Relaxed structures from a DFT study of Hf(OEt)4 adsorbed on TiN(111), with a full layer of O in the places of the next N

They can include metastable forms and reference structures, such as a clean host or a free molecule. Learned potentials proposed many of the starting structures, and made any amorphous part.

A slab (C8H20HfN57O42Ti76), relaxed in vdW-DF2 with the first 76 atoms held:
204
Lattice="13.3432 0 0 -6.6716 11.5556 0 0 0 33.8184" pbc="T T F"
O 1.756 0.203 5.124
O 7.023 0.811 5.124
O 12.289 1.419 5.124
O 4.214 2.027 5.124
O 9.48 2.636 5.124
O 1.405 3.243 5.124
O 6.671 3.852 5.124
O -1.405 4.46 5.124
O 3.862 5.069 5.124
O 9.13 5.676 5.124
O 1.054 6.285 5.124
O 6.321 6.893 5.124
O -1.756 7.5 5.124
O 3.511 8.109 5.124
O -4.564 8.717 5.124
O 0.702 9.326 5.124
O 5.97 9.933 5.124
O -2.107 10.542 5.124
O 3.16 11.15 5.124
Ti 3.511 0.406 6.098
Ti 8.778 1.014 6.098
Ti 0.702 1.622 6.098
Ti 5.97 2.23 6.098
Ti 11.236 2.838 6.098
Ti 3.16 3.446 6.098
Ti 8.427 4.055 6.098
Ti 0.351 4.663 6.098
Ti 5.618 5.271 6.098
Ti -2.457 5.879 6.098
Ti 2.809 6.487 6.098
Ti 8.076 7.096 6.098
Ti 0 7.703 6.098
Ti 5.267 8.312 6.098
Ti -2.809 8.92 6.098
Ti 2.458 9.529 6.098
Ti -5.618 10.136 6.098
Ti -0.352 10.745 6.098
Ti 4.916 11.353 6.098
N 0 0 7.348
N 5.268 0.609 7.348
N 10.534 1.216 7.348
N 2.458 1.824 7.348
N 7.725 2.433 7.348
N -0.352 3.041 7.348
N 4.916 3.649 7.348
N 10.183 4.257 7.348
N 2.107 4.866 7.348
N 7.373 5.473 7.348
N -0.702 6.082 7.348
N 4.564 6.69 7.348
N -3.511 7.299 7.348
N 1.756 7.906 7.348
N 7.023 8.515 7.348
N -1.054 9.123 7.348
N 4.214 9.73 7.348
N -3.862 10.339 7.348
N 1.405 10.947 7.348
Ti 1.756 0.203 8.597
Ti 7.023 0.811 8.597
Ti 12.289 1.419 8.597
Ti 4.214 2.027 8.597
Ti 9.48 2.636 8.597
Ti 1.405 3.243 8.597
Ti 6.671 3.852 8.597
Ti -1.405 4.46 8.597
Ti 3.862 5.069 8.597
Ti 9.13 5.676 8.597
Ti 1.054 6.285 8.597
Ti 6.321 6.893 8.597
Ti -1.756 7.5 8.597
Ti 3.511 8.109 8.597
Ti -4.564 8.717 8.597
Ti 0.702 9.326 8.597
Ti 5.97 9.933 8.597
Ti -2.107 10.542 8.597
Ti 3.16 11.15 8.597
N 3.518 0.412 9.848
N 8.775 1.024 9.841
N 5.976 2.245 9.842
N 11.228 2.838 9.847
N 3.14 3.442 9.837
N 8.428 4.054 9.84
N 0.347 4.661 9.847
N 8.074 7.087 9.848
N -0.009 7.696 9.846
N 5.266 8.31 9.849
N -2.803 8.936 9.834
N 2.461 9.533 9.85
N -0.35 10.746 9.839
N 4.931 11.334 9.838
N 0.698 1.628 9.854
N 5.621 5.277 9.852
N -2.463 5.875 9.851
N 2.81 6.489 9.858
N -5.615 10.128 9.857
Ti 10.556 1.167 11.043
Ti -3.502 7.346 11.043
Ti 0.009 0 11.075
Ti 5.298 0.646 11.06
Ti 2.457 1.808 11.106
Ti 7.744 2.487 11.146
Ti -0.391 3.053 11.094
Ti 4.861 3.654 11.052
Ti 10.13 4.247 11.149
Ti 2.089 4.864 11.081
Ti 7.409 5.427 11.147
Ti -0.718 6.062 11.1
Ti 4.58 6.687 11.11
Ti 1.738 7.927 11.07
Ti 7.027 8.479 11.093
Ti -1.044 9.14 11.087
Ti 4.219 9.717 11.111
Ti -3.848 10.362 11.105
Ti 1.404 10.973 11.078
N 7.025 0.817 12.32
N 12.286 1.401 12.347
N 9.517 2.584 12.293
N 6.617 3.85 12.301
N 9.155 5.74 12.292
N -1.772 7.502 12.347
N 0.712 9.315 12.342
N -2.111 10.56 12.336
N 1.758 0.203 12.366
N 4.217 2.031 12.354
N 1.391 3.244 12.356
N -1.405 4.452 12.354
N 3.856 5.053 12.354
N 1.046 6.287 12.354
N 6.315 6.896 12.363
N 3.509 8.109 12.364
N -4.547 8.708 12.356
N 5.973 9.921 12.358
N 3.163 11.154 12.351
Ti 8.803 1.049 13.505
Ti 5.989 2.273 13.502
Ti 11.18 2.848 13.549
Ti -2.522 5.817 13.541
Ti -0.369 10.708 13.523
Ti 3.556 0.382 13.647
Ti 0.736 1.61 13.645
Ti 5.685 5.237 13.557
Ti 2.816 6.499 13.607
Ti 8.077 7.018 13.559
Ti 2.418 9.539 13.615
Ti -5.614 10.139 13.598
Ti 3.218 3.472 13.696
Ti 0.322 4.624 13.701
Ti -0.003 7.664 13.666
Ti -2.85 8.829 13.711
Ti 4.897 11.393 13.69
Ti 5.289 8.296 13.761
O -1.072 9.103 14.527
O 13.331 -0.001 14.569
O 5.373 0.605 14.636
O 10.528 1.212 14.567
O 2.477 1.833 14.566
O -0.354 3.027 14.561
O 4.923 3.645 14.575
O 2.095 4.853 14.564
O -0.703 6.073 14.559
O 4.559 6.699 14.562
O -3.516 7.276 14.595
O 1.729 7.911 14.572
O 7.017 8.512 14.562
O 4.219 9.734 14.57
O -3.828 10.324 14.567
O 1.327 11.021 14.632
O 10.143 4.228 14.684
O 7.376 5.448 14.7
O 7.685 2.314 14.807
Ti 8.417 4.022 15.389
Hf 6.952 0.617 16.477
H 10.694 0.245 16.996
H 2.708 9.646 17.049
H -3.042 9.75 17.032
H 3.279 1.943 17.066
H -0.833 8.523 17.084
H 4.931 3.834 17.225
O 8.537 4.146 17.16
O -0.453 10.538 17.199
O 8.726 0.757 17.328
O 5.99 2.076 17.338
H 11.007 2.981 17.441
H -2.204 4.73 17.713
C 9.919 0.08 17.753
C -1.032 9.36 17.762
C 5.014 2.964 17.886
C 3.651 2.28 18.036
C -2.54 9.529 17.976
C 3.027 10.135 17.972
C 10.767 3.792 18.132
H 3.96 9.667 18.299
C 9.261 3.864 18.386
H -2.966 8.609 18.388
H 2.924 2.981 18.457
H 10.259 0.549 18.685
H 3.726 1.416 18.701
H -0.528 9.152 18.713
H 2.264 9.963 18.736
H -2.74 10.347 18.672
H 8.87 2.917 18.764
H 5.378 3.313 18.859
H -2.058 3.605 19.076
H 9.009 4.667 19.083

A slab (N57O38Ti76), relaxed in vdW-DF2 with the first 76 atoms held:
171
Lattice="13.3432 0 0 -6.6716 11.5556 0 0 0 33.8184" pbc="T T F"
O 1.756 0.203 5.124
O 7.023 0.811 5.124
O 12.289 1.419 5.124
O 4.214 2.027 5.124
O 9.48 2.636 5.124
O 1.405 3.243 5.124
O 6.671 3.852 5.124
O -1.405 4.46 5.124
O 3.862 5.069 5.124
O 9.13 5.676 5.124
O 1.054 6.285 5.124
O 6.321 6.893 5.124
O -1.756 7.5 5.124
O 3.511 8.109 5.124
O -4.564 8.717 5.124
O 0.702 9.326 5.124
O 5.97 9.933 5.124
O -2.107 10.542 5.124
O 3.16 11.15 5.124
Ti 3.511 0.406 6.098
Ti 8.778 1.014 6.098
Ti 0.702 1.622 6.098
Ti 5.97 2.23 6.098
Ti 11.236 2.838 6.098
Ti 3.16 3.446 6.098
Ti 8.427 4.055 6.098
Ti 0.351 4.663 6.098
Ti 5.618 5.271 6.098
Ti -2.457 5.879 6.098
Ti 2.809 6.487 6.098
Ti 8.076 7.096 6.098
Ti 0 7.703 6.098
Ti 5.267 8.312 6.098
Ti -2.809 8.92 6.098
Ti 2.458 9.529 6.098
Ti -5.618 10.136 6.098
Ti -0.352 10.745 6.098
Ti 4.916 11.353 6.098
N 0 0 7.348
N 5.268 0.609 7.348
N 10.534 1.216 7.348
N 2.458 1.824 7.348
N 7.725 2.433 7.348
N -0.352 3.041 7.348
N 4.916 3.649 7.348
N 10.183 4.257 7.348
N 2.107 4.866 7.348
N 7.373 5.473 7.348
N -0.702 6.082 7.348
N 4.564 6.69 7.348
N -3.511 7.299 7.348
N 1.756 7.906 7.348
N 7.023 8.515 7.348
N -1.054 9.123 7.348
N 4.214 9.73 7.348
N -3.862 10.339 7.348
N 1.405 10.947 7.348
Ti 1.756 0.203 8.597
Ti 7.023 0.811 8.597
Ti 12.289 1.419 8.597
Ti 4.214 2.027 8.597
Ti 9.48 2.636 8.597
Ti 1.405 3.243 8.597
Ti 6.671 3.852 8.597
Ti -1.405 4.46 8.597
Ti 3.862 5.069 8.597
Ti 9.13 5.676 8.597
Ti 1.054 6.285 8.597
Ti 6.321 6.893 8.597
Ti -1.756 7.5 8.597
Ti 3.511 8.109 8.597
Ti -4.564 8.717 8.597
Ti 0.702 9.326 8.597
Ti 5.97 9.933 8.597
Ti -2.107 10.542 8.597
Ti 3.16 11.15 8.597
N 3.513 0.408 9.844
N 8.79 0.999 9.836
N 0.713 1.625 9.849
N 5.965 2.237 9.85
N 11.228 2.846 9.85
N 3.168 3.455 9.847
N 8.416 4.057 9.848
N 0.332 4.66 9.836
N 5.618 5.271 9.845
N -2.462 5.88 9.844
N 2.817 6.487 9.85
N 5.269 8.301 9.847
N -2.817 8.916 9.85
N 2.459 9.524 9.844
N -5.611 10.154 9.836
N 4.913 11.342 9.849
N 8.072 7.088 9.851
N 0.006 7.699 9.85
N -0.351 10.753 9.85
Ti 7.751 2.388 11.049
Ti -1.055 9.124 11.039
Ti -0.008 0.012 11.082
Ti 5.26 0.627 11.097
Ti 10.546 1.217 11.08
Ti 2.491 1.85 11.082
Ti -0.359 3.029 11.081
Ti 10.143 4.275 11.083
Ti 2.055 4.864 11.052
Ti -0.721 6.077 11.086
Ti -3.526 7.283 11.097
Ti 1.771 7.903 11.098
Ti 7.044 8.561 11.051
Ti 4.219 9.691 11.081
Ti -3.857 10.358 11.088
Ti 1.419 10.934 11.088
Ti 4.936 3.702 11.155
Ti 7.318 5.466 11.153
Ti 4.6 6.646 11.154
N 1.764 0.214 12.344
N 7.04 0.816 12.347
N 12.29 1.419 12.348
N 9.471 2.62 12.346
N 1.397 3.258 12.347
N 6.706 3.802 12.305
N -1.422 4.461 12.344
N 3.804 5.062 12.306
N 1.049 6.266 12.349
N 6.346 6.946 12.306
N -1.759 7.506 12.344
N -4.577 8.729 12.348
N 0.699 9.32 12.344
N 5.987 9.931 12.347
N -2.103 10.541 12.345
N 3.166 11.136 12.344
N 4.211 2.02 12.352
N 9.137 5.675 12.352
N 3.508 8.115 12.352
Ti 5.969 2.276 13.541
Ti 3.2 3.479 13.541
Ti 8.38 4.065 13.54
Ti 2.856 6.459 13.54
Ti 8.032 7.066 13.539
Ti 5.282 8.264 13.542
Ti 0.708 1.615 13.611
Ti 11.247 2.836 13.61
Ti 0.012 7.712 13.61
Ti -2.799 8.902 13.617
Ti -0.366 10.738 13.606
Ti 4.915 11.352 13.602
Ti 3.52 0.444 13.715
Ti 8.744 1.054 13.718
Ti 0.415 4.671 13.71
Ti -2.493 5.856 13.722
Ti 2.496 9.501 13.719
Ti -5.636 10.081 13.714
O 5.262 0.593 14.548
O -3.496 7.297 14.548
O 1.748 7.918 14.549
O 10.519 1.211 14.551
O 2.454 1.815 14.555
O 7.725 2.428 14.581
O -0.35 3.054 14.551
O 10.191 4.255 14.555
O 2.106 4.866 14.583
O -0.714 6.071 14.553
O 7.027 8.515 14.582
O -1.054 9.121 14.551
O 4.209 9.737 14.556
O -3.865 10.349 14.553
O 1.418 10.944 14.552
O -6.659 11.547 14.551
O 4.905 3.617 14.74
O 7.406 5.474 14.739
O 4.546 6.715 14.738
Ti 5.619 5.269 15.163
